Relaxed structures from a DFT study of these cases:
- the reaction Zn(CH3CN)* + CH3CN(g) → Zn(CH3CN)2* at a top Zn atom (originally bonded to 4 F and 1 O) on fluorinated wurtzite ZnO(10-10), with 11.9 F per nm²
- the reaction Zn(CH3CN)2* + 2 F* → Zn vacancy + ZnF2(CH3CN)2(g) at a top Zn atom (originally bonded to 4 F and 1 O) on fluorinated wurtzite ZnO(10-10), with 11.9 F per nm²
- the reaction Zn* + 2 F* → Zn vacancy + ZnF2(g) at a top Zn atom (originally bonded to 4 F and 1 O) on fluorinated wurtzite ZnO(10-10), with 11.9 F per nm²
- the reaction Zn* + 2 F* + 2 CH3CN(g) → Zn vacancy + ZnF2(CH3CN)2(g) at a top Zn atom (originally bonded to 4 F and 1 O) on fluorinated wurtzite ZnO(10-10), with 11.9 F per nm²
- a top Zn atom (originally bonded to 4 F and 1 O) carrying 1 CH3CN on fluorinated wurtzite ZnO(10-10), with 11.9 F per nm²
- a top Zn atom (originally bonded to 4 F and 1 O) carrying 2 CH3CN on fluorinated wurtzite ZnO(10-10), with 11.9 F per nm²

They can include metastable forms and reference structures, such as a clean host or a free molecule. Learned potentials proposed many of the starting structures, and made any amorphous part.

A slab (C4F32H6N2O48Zn64), relaxed in r2SCAN+rVV10 with the first 72 atoms held:
156
Lattice="12.232 0 0 -5.4269 10.9622 0 0 0 32.5" pbc="T T F"
F 7.604 2.604 6
F 3.189 5.344 6
F -1.225 8.085 6
F 6.592 10.825 6
F 5.708 0.108 6.566
F 1.293 2.848 6.566
F 9.11 5.589 6.566
F 4.696 8.329 6.566
Zn 0.763 1.065 7.164
Zn 8.58 3.806 7.164
Zn 4.166 6.546 7.164
Zn -0.249 9.287 7.164
Zn 6.806 1.475 7.353
Zn 2.391 4.216 7.353
Zn -2.023 6.957 7.353
Zn 5.794 9.697 7.353
O 2.419 0.333 7.753
O 10.237 3.073 7.753
O 5.822 5.814 7.753
O 1.407 8.554 7.753
F 8.484 0.379 7.923
F 4.069 3.119 7.923
F -0.345 5.86 7.923
F 7.472 8.6 7.923
O 11.643 0.29 8.563
Zn 10.093 1.431 8.645
O 7.228 3.031 8.563
Zn 5.678 4.171 8.645
O 2.813 5.771 8.563
Zn 1.264 6.912 8.645
O -1.601 8.512 8.563
Zn -3.151 9.652 8.645
Zn 3.641 1.34 8.679
Zn -0.774 4.081 8.679
Zn 7.043 6.822 8.679
Zn 2.629 9.562 8.679
F 5.519 0.695 8.988
F 1.105 3.436 8.988
F 8.922 6.176 8.988
F 4.507 8.917 8.988
Zn 12.2 0.006 10.413
Zn 7.785 2.747 10.413
Zn 3.371 5.487 10.413
Zn -1.044 8.228 10.413
O 9.46 1.704 10.505
O 5.045 4.444 10.505
O 0.63 7.185 10.505
O -3.784 9.925 10.505
O 3.331 1.725 10.573
O -1.083 4.466 10.573
O 6.734 7.206 10.573
O 2.319 9.947 10.573
Zn 6.114 0.017 10.766
Zn 1.699 2.757 10.766
Zn -2.716 5.498 10.766
Zn 5.102 8.238 10.766
Zn 9.171 0.023 11.44
Zn 10.832 2.724 11.447
Zn 4.756 2.763 11.44
Zn 0.342 5.504 11.44
Zn 6.417 5.465 11.447
Zn -4.073 8.244 11.44
Zn 2.002 8.205 11.447
Zn -2.412 10.946 11.447
O 0.27 1.677 11.48
O 6.446 1.766 11.519
O 8.087 4.417 11.48
O 2.031 4.507 11.519
O -2.384 7.247 11.519
O 3.673 7.158 11.48
O -0.742 9.898 11.48
O 5.433 9.988 11.519
O 2.464 0.303 13.325
O 8.655 0.379 13.303
O 10.299 3.031 13.318
O 4.238 3.119 13.312
O 5.897 5.796 13.336
O -0.164 5.859 13.331
Zn 4.203 6.814 13.348
O 1.473 8.537 13.304
O 7.634 8.603 13.312
Zn 0.792 1.349 13.353
Zn 6.98 1.4 13.373
Zn 8.63 4.08 13.353
Zn 2.568 4.153 13.378
Zn -1.838 6.896 13.385
Zn -0.218 9.538 13.352
Zn 5.962 9.64 13.381
Zn 3.914 1.363 14.045
Zn -0.508 4.112 14.077
Zn 7.349 6.844 14.066
Zn 2.873 9.605 14.077
O 5.551 0.331 14.213
O 4.525 8.571 14.229
O 11.652 0.361 14.329
O 1.15 3.088 14.255
O 7.27 3.072 14.316
O 2.859 5.81 14.346
O 8.984 5.814 14.259
O -1.585 8.565 14.345
Zn 9.959 1.39 14.399
Zn 5.596 4.11 14.377
Zn 1.185 6.87 14.408
Zn -3.249 9.599 14.386
F 3.277 1.809 15.868
F -1.25 4.339 15.875
F 6.738 7.514 15.857
F 2.303 10.328 15.851
Zn 1.442 2.755 16.15
Zn 4.829 8.177 16.103
Zn 0.404 10.944 16.121
Zn 0.046 0.128 16.171
O 9.373 1.652 16.248
Zn 7.811 2.813 16.198
O 5.072 4.408 16.211
Zn 9.333 5.402 16.166
Zn 3.485 5.543 16.195
O 0.768 7.419 16.165
Zn -0.885 8.302 16.205
O -3.836 9.924 16.231
F 6.184 1.782 16.889
F -2.534 7.23 16.89
F 5.303 9.951 16.878
O 0.218 1.749 17.119
F 2.415 4.12 17.118
O 8.036 4.453 17.086
O -0.829 9.974 17.086
O 3.756 7.131 17.161
Zn 4.446 2.937 17.44
Zn 8.026 8.339 17.369
Zn 9.048 0.084 17.458
Zn 10.718 2.515 17.477
Zn 2.021 7.87 17.541
Zn -2.486 10.759 17.511
Zn 6.359 5.197 17.581
F 3.424 1.523 18.346
F 7.027 6.952 18.301
F 2.605 9.635 18.266
F -1.312 4.219 18.403
F 9.965 1.183 18.778
F 5.33 4.051 18.796
F -3.469 9.528 18.79
F 1.129 6.751 18.932
H 0.647 0.825 19.301
Zn -0.043 5.348 19.3
N 0.874 3.79 20.101
C 1.078 1.219 20.225
C 0.984 2.647 20.16
H 2.124 0.919 20.287
N -1.468 6.277 20.34
H 7.703 6.861 20.452
C -2.47 6.768 20.611
H -3.704 8.416 20.576
C 8.515 7.39 20.954
H 0.512 0.849 21.08
H 8.375 7.37 22.035

A slab (C4F32H6N2O48Zn64), relaxed in r2SCAN+rVV10 with the first 72 atoms held:
156
Lattice="12.232 0 0 -5.4269 10.9622 0 0 0 32.5" pbc="T T F"
F 7.604 2.604 6
F 3.189 5.344 6
F -1.225 8.085 6
F 6.592 10.825 6
F 5.708 0.108 6.566
F 1.293 2.848 6.566
F 9.11 5.589 6.566
F 4.696 8.329 6.566
Zn 0.763 1.065 7.164
Zn 8.58 3.806 7.164
Zn 4.166 6.546 7.164
Zn -0.249 9.287 7.164
Zn 6.806 1.475 7.353
Zn 2.391 4.216 7.353
Zn -2.023 6.957 7.353
Zn 5.794 9.697 7.353
O 2.419 0.333 7.753
O 10.237 3.073 7.753
O 5.822 5.814 7.753
O 1.407 8.554 7.753
F 8.484 0.379 7.923
F 4.069 3.119 7.923
F -0.345 5.86 7.923
F 7.472 8.6 7.923
O 11.643 0.29 8.563
Zn 10.093 1.431 8.645
O 7.228 3.031 8.563
Zn 5.678 4.171 8.645
O 2.813 5.771 8.563
Zn 1.264 6.912 8.645
O -1.601 8.512 8.563
Zn -3.151 9.652 8.645
Zn 3.641 1.34 8.679
Zn -0.774 4.081 8.679
Zn 7.043 6.822 8.679
Zn 2.629 9.562 8.679
F 5.519 0.695 8.988
F 1.105 3.436 8.988
F 8.922 6.176 8.988
F 4.507 8.917 8.988
Zn 12.2 0.006 10.413
Zn 7.785 2.747 10.413
Zn 3.371 5.487 10.413
Zn -1.044 8.228 10.413
O 9.46 1.704 10.505
O 5.045 4.444 10.505
O 0.63 7.185 10.505
O -3.784 9.925 10.505
O 3.331 1.725 10.573
O -1.083 4.466 10.573
O 6.734 7.206 10.573
O 2.319 9.947 10.573
Zn 6.114 0.017 10.766
Zn 1.699 2.757 10.766
Zn -2.716 5.498 10.766
Zn 5.102 8.238 10.766
Zn 9.171 0.023 11.44
Zn 10.832 2.724 11.447
Zn 4.756 2.763 11.44
Zn 0.342 5.504 11.44
Zn 6.417 5.465 11.447
Zn -4.073 8.244 11.44
Zn 2.002 8.205 11.447
Zn -2.412 10.946 11.447
O 0.27 1.677 11.48
O 6.446 1.766 11.519
O 8.087 4.417 11.48
O 2.031 4.507 11.519
O -2.384 7.247 11.519
O 3.673 7.158 11.48
O -0.742 9.898 11.48
O 5.433 9.988 11.519
O 2.459 0.31 13.318
O 8.65 0.363 13.344
Zn 0.766 1.329 13.348
O 4.217 3.173 13.295
Zn 8.624 4.054 13.337
O 5.895 5.759 13.322
O -0.168 5.864 13.331
Zn 4.197 6.771 13.329
O 1.513 8.505 13.323
O 7.685 8.604 13.329
Zn -0.14 9.564 13.343
Zn 6.994 1.406 13.375
O 10.3 3.014 13.361
Zn 2.527 4.181 13.386
Zn -1.836 6.913 13.377
Zn 5.992 9.623 13.368
Zn 3.864 1.422 13.993
Zn 7.313 6.851 14.044
Zn -0.541 4.133 14.109
Zn 2.991 9.559 14.129
O 5.499 0.399 14.182
O 1.108 3.083 14.207
O 8.967 5.811 14.184
O 4.625 8.469 14.16
O 7.241 3.089 14.329
O 2.811 5.845 14.335
O -1.489 8.566 14.347
O 11.675 0.324 14.351
Zn 5.563 4.127 14.392
Zn 1.133 6.885 14.438
Zn -3.18 9.593 14.388
Zn 9.981 1.336 14.476
F 1.719 9.731 15.708
F 3.359 2.041 15.84
F -1.1 4.829 15.923
F 6.707 7.243 15.892
F 4.169 10.24 15.951
Zn 5.648 0.053 16.072
Zn 1.441 2.702 16.083
Zn 9.232 5.498 16.087
Zn 4.945 8.326 16.124
Zn 0.091 0.013 16.18
Zn 7.862 2.928 16.177
O 5.012 4.473 16.245
Zn 3.461 5.646 16.179
O -3.685 9.956 16.213
O 9.455 1.87 16.31
Zn -0.985 8.325 16.252
O 0.609 7.173 16.366
F -2.704 7.342 16.717
F 1.869 4.497 16.754
F 6.276 1.772 16.873
O 3.635 7.317 17.022
O 0.305 1.653 17.077
O 8.043 4.535 17.116
Zn 2.034 8.31 17.153
O -0.797 9.96 17.18
F 6.113 9.462 17.311
Zn 4.617 2.909 17.403
Zn 7.89 8.444 17.445
Zn 9.02 0.309 17.503
Zn 6.362 5.32 17.546
Zn 10.893 2.47 17.595
Zn 0.216 5.674 17.609
Zn -2.476 10.745 17.618
F 2.423 9.934 18.196
F 3.524 1.58 18.304
F -0.669 4.094 18.362
F 7.016 6.951 18.41
F 5.386 4.079 18.793
F -3.401 9.504 18.835
F 9.994 1.234 18.855
N -1.064 6.785 18.868
N 1.689 5.723 19.136
C -1.896 6.968 19.641
C 2.262 4.987 19.813
H 8.341 6.848 20.147
H 2.654 3.034 20.349
H 4.044 4.129 20.415
C 2.976 4.041 20.626
C -2.949 7.182 20.593
H -3.031 8.249 20.798
H -2.742 6.622 21.505
H 2.771 4.219 21.681

A slab (C4F32H6N2O48Zn64), relaxed in r2SCAN+rVV10 with the first 72 atoms held:
156
Lattice="12.232 0 0 -5.4269 10.9622 0 0 0 32.5" pbc="T T F"
F 7.604 2.604 6
F 3.189 5.344 6
F -1.225 8.085 6
F 6.592 10.825 6
F 5.708 0.108 6.566
F 1.293 2.848 6.566
F 9.11 5.589 6.566
F 4.696 8.329 6.566
Zn 0.763 1.065 7.164
Zn 8.58 3.806 7.164
Zn 4.166 6.546 7.164
Zn -0.249 9.287 7.164
Zn 6.806 1.475 7.353
Zn 2.391 4.216 7.353
Zn -2.023 6.957 7.353
Zn 5.794 9.697 7.353
O 2.419 0.333 7.753
O 10.237 3.073 7.753
O 5.822 5.814 7.753
O 1.407 8.554 7.753
F 8.484 0.379 7.923
F 4.069 3.119 7.923
F -0.345 5.86 7.923
F 7.472 8.6 7.923
O 11.643 0.29 8.563
Zn 10.093 1.431 8.645
O 7.228 3.031 8.563
Zn 5.678 4.171 8.645
O 2.813 5.771 8.563
Zn 1.264 6.912 8.645
O -1.601 8.512 8.563
Zn -3.151 9.652 8.645
Zn 3.641 1.34 8.679
Zn -0.774 4.081 8.679
Zn 7.043 6.822 8.679
Zn 2.629 9.562 8.679
F 5.519 0.695 8.988
F 1.105 3.436 8.988
F 8.922 6.176 8.988
F 4.507 8.917 8.988
Zn 12.2 0.006 10.413
Zn 7.785 2.747 10.413
Zn 3.371 5.487 10.413
Zn -1.044 8.228 10.413
O 9.46 1.704 10.505
O 5.045 4.444 10.505
O 0.63 7.185 10.505
O -3.784 9.925 10.505
O 3.331 1.725 10.573
O -1.083 4.466 10.573
O 6.734 7.206 10.573
O 2.319 9.947 10.573
Zn 6.114 0.017 10.766
Zn 1.699 2.757 10.766
Zn -2.716 5.498 10.766
Zn 5.102 8.238 10.766
Zn 9.171 0.023 11.44
Zn 10.832 2.724 11.447
Zn 4.756 2.763 11.44
Zn 0.342 5.504 11.44
Zn 6.417 5.465 11.447
Zn -4.073 8.244 11.44
Zn 2.002 8.205 11.447
Zn -2.412 10.946 11.447
O 0.27 1.677 11.48
O 6.446 1.766 11.519
O 8.087 4.417 11.48
O 2.031 4.507 11.519
O -2.384 7.247 11.519
O 3.673 7.158 11.48
O -0.742 9.898 11.48
O 5.433 9.988 11.519
O 2.439 0.314 13.313
O 8.628 0.258 13.326
O 10.314 3.047 13.336
O 4.186 3.104 13.29
Zn 8.631 4.073 13.345
O -0.159 5.828 13.319
O 5.905 5.77 13.349
Zn 4.211 6.811 13.328
O 7.655 8.611 13.301
Zn -0.176 9.545 13.341
Zn 0.787 1.393 13.353
Zn 7.008 1.363 13.369
Zn 2.539 4.182 13.378
Zn -1.783 6.916 13.379
O 1.48 8.49 13.365
Zn 6.006 9.678 13.352
Zn 3.888 1.363 14.042
Zn 7.378 6.835 14.007
O 5.537 0.354 14.211
Zn -0.572 4.173 14.196
O 9.025 5.81 14.221
O 4.627 8.555 14.171
O 11.644 0.394 14.317
Zn 9.914 1.364 14.316
O 1.104 3.135 14.25
O 7.276 3.053 14.299
Zn 5.584 4.053 14.337
O -1.556 8.596 14.328
Zn 2.883 9.497 14.284
O 2.882 5.827 14.353
Zn -3.23 9.597 14.37
Zn 1.184 6.846 14.514
F 6.994 7.496 15.848
F 3.168 1.643 15.897
F 2.646 8.102 16.01
Zn 5.077 8.105 15.957
F 2.33 10.584 15.952
Zn 5.842 0.041 16.104
Zn 0.106 0.139 16.122
O 9.322 1.76 16.144
Zn 1.527 2.821 16.111
O 4.955 4.155 16.138
F -1.405 4.266 16.12
Zn 3.599 5.514 16.133
O 0.127 6.72 16.112
Zn 7.764 2.962 16.216
Zn 9.164 5.568 16.152
Zn -0.898 8.293 16.204
O -3.784 9.969 16.211
F 5.311 9.964 16.774
F 2.057 4.504 16.922
F -2.602 7.318 16.9
F 6.326 1.742 17.05
O 7.818 4.651 17.037
O 0.299 1.779 17.059
O -0.779 9.969 17.056
Zn 10.793 2.499 17.163
O 4.617 6.779 17.235
Zn 9.135 0.215 17.379
Zn -2.421 10.896 17.395
Zn -4.12 8.517 17.509
Zn 4.708 2.927 17.567
Zn 6.228 5.578 17.647
Zn 0.414 5.999 17.808
Zn 3.175 7.874 17.934
F 3.601 1.59 18.386
F 7.136 7.224 18.463
F 3.116 9.695 18.479
F 10.028 1.439 18.663
F 5.379 4.224 18.834
N 0.042 4.325 18.841
F 2.002 6.663 18.761
F -3.374 9.841 18.797
N -0.644 7.329 19.055
C 0.315 3.352 19.396
C -0.686 8.353 19.579
H -0.19 10.353 19.629
H 1.635 1.802 19.71
H -0.094 1.381 19.824
C 0.658 2.134 20.072
C -0.724 9.627 20.245
H -1.765 9.943 20.335
H 0.687 2.303 21.148
H -0.255 9.549 21.225

A slab (C4F32H6N2O48Zn64), relaxed in r2SCAN+rVV10 with the first 72 atoms held:
156
Lattice="12.232 0 0 -5.4269 10.9622 0 0 0 32.5" pbc="T T F"
F 7.604 2.604 6
F 3.189 5.344 6
F -1.225 8.085 6
F 6.592 10.825 6
F 5.708 0.108 6.566
F 1.293 2.848 6.566
F 9.11 5.589 6.566
F 4.696 8.329 6.566
Zn 0.763 1.065 7.164
Zn 8.58 3.806 7.164
Zn 4.166 6.546 7.164
Zn -0.249 9.287 7.164
Zn 6.806 1.475 7.353
Zn 2.391 4.216 7.353
Zn -2.023 6.957 7.353
Zn 5.794 9.697 7.353
O 2.419 0.333 7.753
O 10.237 3.073 7.753
O 5.822 5.814 7.753
O 1.407 8.554 7.753
F 8.484 0.379 7.923
F 4.069 3.119 7.923
F -0.345 5.86 7.923
F 7.472 8.6 7.923
O 11.643 0.29 8.563
Zn 10.093 1.431 8.645
O 7.228 3.031 8.563
Zn 5.678 4.171 8.645
O 2.813 5.771 8.563
Zn 1.264 6.912 8.645
O -1.601 8.512 8.563
Zn -3.151 9.652 8.645
Zn 3.641 1.34 8.679
Zn -0.774 4.081 8.679
Zn 7.043 6.822 8.679
Zn 2.629 9.562 8.679
F 5.519 0.695 8.988
F 1.105 3.436 8.988
F 8.922 6.176 8.988
F 4.507 8.917 8.988
Zn 12.2 0.006 10.413
Zn 7.785 2.747 10.413
Zn 3.371 5.487 10.413
Zn -1.044 8.228 10.413
O 9.46 1.704 10.505
O 5.045 4.444 10.505
O 0.63 7.185 10.505
O -3.784 9.925 10.505
O 3.331 1.725 10.573
O -1.083 4.466 10.573
O 6.734 7.206 10.573
O 2.319 9.947 10.573
Zn 6.114 0.017 10.766
Zn 1.699 2.757 10.766
Zn -2.716 5.498 10.766
Zn 5.102 8.238 10.766
Zn 9.171 0.023 11.44
Zn 10.832 2.724 11.447
Zn 4.756 2.763 11.44
Zn 0.342 5.504 11.44
Zn 6.417 5.465 11.447
Zn -4.073 8.244 11.44
Zn 2.002 8.205 11.447
Zn -2.412 10.946 11.447
O 0.27 1.677 11.48
O 6.446 1.766 11.519
O 8.087 4.417 11.48
O 2.031 4.507 11.519
O -2.384 7.247 11.519
O 3.673 7.158 11.48
O -0.742 9.898 11.48
O 5.433 9.988 11.519
O 2.459 0.309 13.318
O 8.65 0.363 13.343
Zn 0.766 1.328 13.347
O 4.216 3.172 13.295
Zn 8.623 4.055 13.337
O 5.895 5.76 13.321
O -0.168 5.864 13.331
Zn 4.198 6.772 13.329
O 1.513 8.506 13.323
O 7.685 8.604 13.33
Zn -0.14 9.563 13.343
Zn 6.994 1.405 13.375
O 10.3 3.014 13.36
Zn 2.526 4.182 13.386
Zn -1.837 6.912 13.377
Zn 5.993 9.623 13.368
Zn 3.863 1.422 13.993
Zn 7.313 6.851 14.046
Zn -0.542 4.133 14.109
Zn 2.992 9.558 14.13
O 5.498 0.399 14.181
O 1.107 3.082 14.204
O 8.967 5.811 14.187
O 4.626 8.469 14.16
O 7.239 3.089 14.328
O 2.811 5.846 14.334
O -1.489 8.565 14.349
O 11.675 0.324 14.352
Zn 5.562 4.128 14.39
Zn 1.133 6.885 14.438
Zn -3.18 9.593 14.389
Zn 9.981 1.336 14.476
F 1.721 9.736 15.708
F 3.358 2.038 15.843
F -1.103 4.825 15.922
F 6.705 7.239 15.894
F 4.172 10.24 15.952
Zn 5.645 0.053 16.071
Zn 1.437 2.699 16.079
Zn 9.231 5.495 16.091
Zn 4.946 8.325 16.125
Zn 0.091 0.013 16.182
Zn 7.857 2.929 16.176
O 5.011 4.474 16.24
Zn 3.462 5.648 16.178
O -3.685 9.956 16.215
O 9.452 1.872 16.308
Zn -0.984 8.321 16.253
O 0.612 7.171 16.368
F 1.867 4.496 16.746
F -2.702 7.339 16.724
F 6.271 1.773 16.874
O 3.633 7.319 17.021
O 0.301 1.655 17.077
O 8.037 4.534 17.118
Zn 2.033 8.314 17.152
O -0.794 9.957 17.181
F 6.116 9.46 17.312
Zn 4.614 2.913 17.4
Zn 7.892 8.443 17.448
Zn 9.017 0.312 17.501
Zn 10.889 2.475 17.592
Zn 6.356 5.32 17.551
Zn 0.227 5.673 17.613
Zn -2.473 10.74 17.619
F 2.423 9.936 18.197
F 3.525 1.577 18.307
F -0.675 4.099 18.361
F 7.016 6.952 18.413
F 5.355 4.096 18.791
F -3.395 9.499 18.838
F 9.99 1.238 18.853
N -1.042 6.793 18.874
N 1.702 5.686 19.139
C -1.878 6.975 19.643
C 2.267 4.931 19.799
H 2.885 2.985 20.107
H 8.349 6.903 20.123
C 2.963 3.959 20.598
C -2.936 7.183 20.593
H 4.02 4.223 20.652
H -2.982 8.241 20.849
H -2.759 6.573 21.479
H 2.52 3.908 21.592

A slab (C4F32H6N2O48Zn64), relaxed in r2SCAN+rVV10 with the first 72 atoms held:
156
Lattice="12.232 0 0 -5.4269 10.9622 0 0 0 32.5" pbc="T T F"
F 7.604 2.604 6
F 3.189 5.344 6
F -1.225 8.085 6
F 6.592 10.825 6
F 5.708 0.108 6.566
F 1.293 2.848 6.566
F 9.11 5.589 6.566
F 4.696 8.329 6.566
Zn 0.763 1.065 7.164
Zn 8.58 3.806 7.164
Zn 4.166 6.546 7.164
Zn -0.249 9.287 7.164
Zn 6.806 1.475 7.353
Zn 2.391 4.216 7.353
Zn -2.023 6.957 7.353
Zn 5.794 9.697 7.353
O 2.419 0.333 7.753
O 10.237 3.073 7.753
O 5.822 5.814 7.753
O 1.407 8.554 7.753
F 8.484 0.379 7.923
F 4.069 3.119 7.923
F -0.345 5.86 7.923
F 7.472 8.6 7.923
O 11.643 0.29 8.563
Zn 10.093 1.431 8.645
O 7.228 3.031 8.563
Zn 5.678 4.171 8.645
O 2.813 5.771 8.563
Zn 1.264 6.912 8.645
O -1.601 8.512 8.563
Zn -3.151 9.652 8.645
Zn 3.641 1.34 8.679
Zn -0.774 4.081 8.679
Zn 7.043 6.822 8.679
Zn 2.629 9.562 8.679
F 5.519 0.695 8.988
F 1.105 3.436 8.988
F 8.922 6.176 8.988
F 4.507 8.917 8.988
Zn 12.2 0.006 10.413
Zn 7.785 2.747 10.413
Zn 3.371 5.487 10.413
Zn -1.044 8.228 10.413
O 9.46 1.704 10.505
O 5.045 4.444 10.505
O 0.63 7.185 10.505
O -3.784 9.925 10.505
O 3.331 1.725 10.573
O -1.083 4.466 10.573
O 6.734 7.206 10.573
O 2.319 9.947 10.573
Zn 6.114 0.017 10.766
Zn 1.699 2.757 10.766
Zn -2.716 5.498 10.766
Zn 5.102 8.238 10.766
Zn 9.171 0.023 11.44
Zn 10.832 2.724 11.447
Zn 4.756 2.763 11.44
Zn 0.342 5.504 11.44
Zn 6.417 5.465 11.447
Zn -4.073 8.244 11.44
Zn 2.002 8.205 11.447
Zn -2.412 10.946 11.447
O 0.27 1.677 11.48
O 6.446 1.766 11.519
O 8.087 4.417 11.48
O 2.031 4.507 11.519
O -2.384 7.247 11.519
O 3.673 7.158 11.48
O -0.742 9.898 11.48
O 5.433 9.988 11.519
O 2.489 0.29 13.349
O 8.623 0.378 13.298
Zn 0.798 1.307 13.335
O 10.266 3.021 13.285
O 4.243 3.118 13.311
O -0.187 5.844 13.34
O 5.926 5.804 13.349
Zn 4.254 6.842 13.334
O 1.484 8.598 13.296
O 7.658 8.582 13.328
Zn 6.958 1.407 13.386
Zn 2.577 4.134 13.365
Zn 8.612 4.086 13.37
Zn -1.871 6.893 13.388
Zn -0.234 9.568 13.372
Zn 5.975 9.621 13.378
Zn 3.91 1.377 14.098
Zn -0.549 4.086 14.053
Zn 7.424 6.804 14.105
O 1.125 3.082 14.174
Zn 1.237 6.874 14.153
O 4.512 8.589 14.201
Zn 2.845 9.674 14.243
O 5.535 0.34 14.26
O 11.638 0.358 14.317
O 7.228 3.092 14.316
O 2.861 5.83 14.292
O 9.046 5.769 14.314
Zn 9.941 1.387 14.369
Zn 5.569 4.134 14.395
O -1.544 8.528 14.383
Zn -3.234 9.573 14.423
F 6.693 7.482 15.821
F 3.256 2.104 15.856
F -1.317 4.042 15.855
F 0.924 7.629 15.981
Zn 1.356 2.761 16.063
Zn 4.874 8.182 16.056
O 2.356 10.115 16.08
Zn 0.543 10.833 16.139
Zn 0.034 0.168 16.162
O 9.341 1.667 16.203
Zn 7.843 2.882 16.18
O 4.957 4.447 16.227
Zn 3.393 5.579 16.164
O -3.836 10.006 16.23
Zn 9.488 5.451 16.312
Zn -1.089 8.176 16.299
F -2.978 7.432 16.688
F 1.669 4.621 16.788
F 6.213 1.777 16.877
F 5.385 9.901 16.927
O 7.978 4.564 17.002
F -0.893 6.271 17.02
O 0.218 1.774 17.127
O 3.663 7.202 17.08
O -0.778 9.87 17.068
Zn 2.273 8.496 17.19
Zn 8.992 0.08 17.392
Zn 10.676 2.462 17.448
Zn 4.595 2.883 17.432
Zn 6.327 5.305 17.538
Zn 7.789 8.496 17.455
Zn -2.431 10.685 17.529
Zn 0.219 5.103 18.194
F 3.536 1.48 18.275
F 6.681 7.116 18.288
F -1.428 4.125 18.46
F 2.775 9.676 18.647
F 9.943 1.119 18.736
F 5.253 4.174 18.783
F -3.544 9.622 18.798
N 1.315 6.58 19.061
N 1.087 3.662 19.419
C 2.349 6.769 19.54
H 4.071 7.885 19.714
H 1.321 0.528 19.769
C 0.922 2.578 19.773
H 4.273 6.12 19.871
H -0.381 1.001 19.957
C 3.639 6.974 20.13
C 0.649 1.249 20.237
H 3.54 7.058 21.212
H 0.762 1.206 21.321
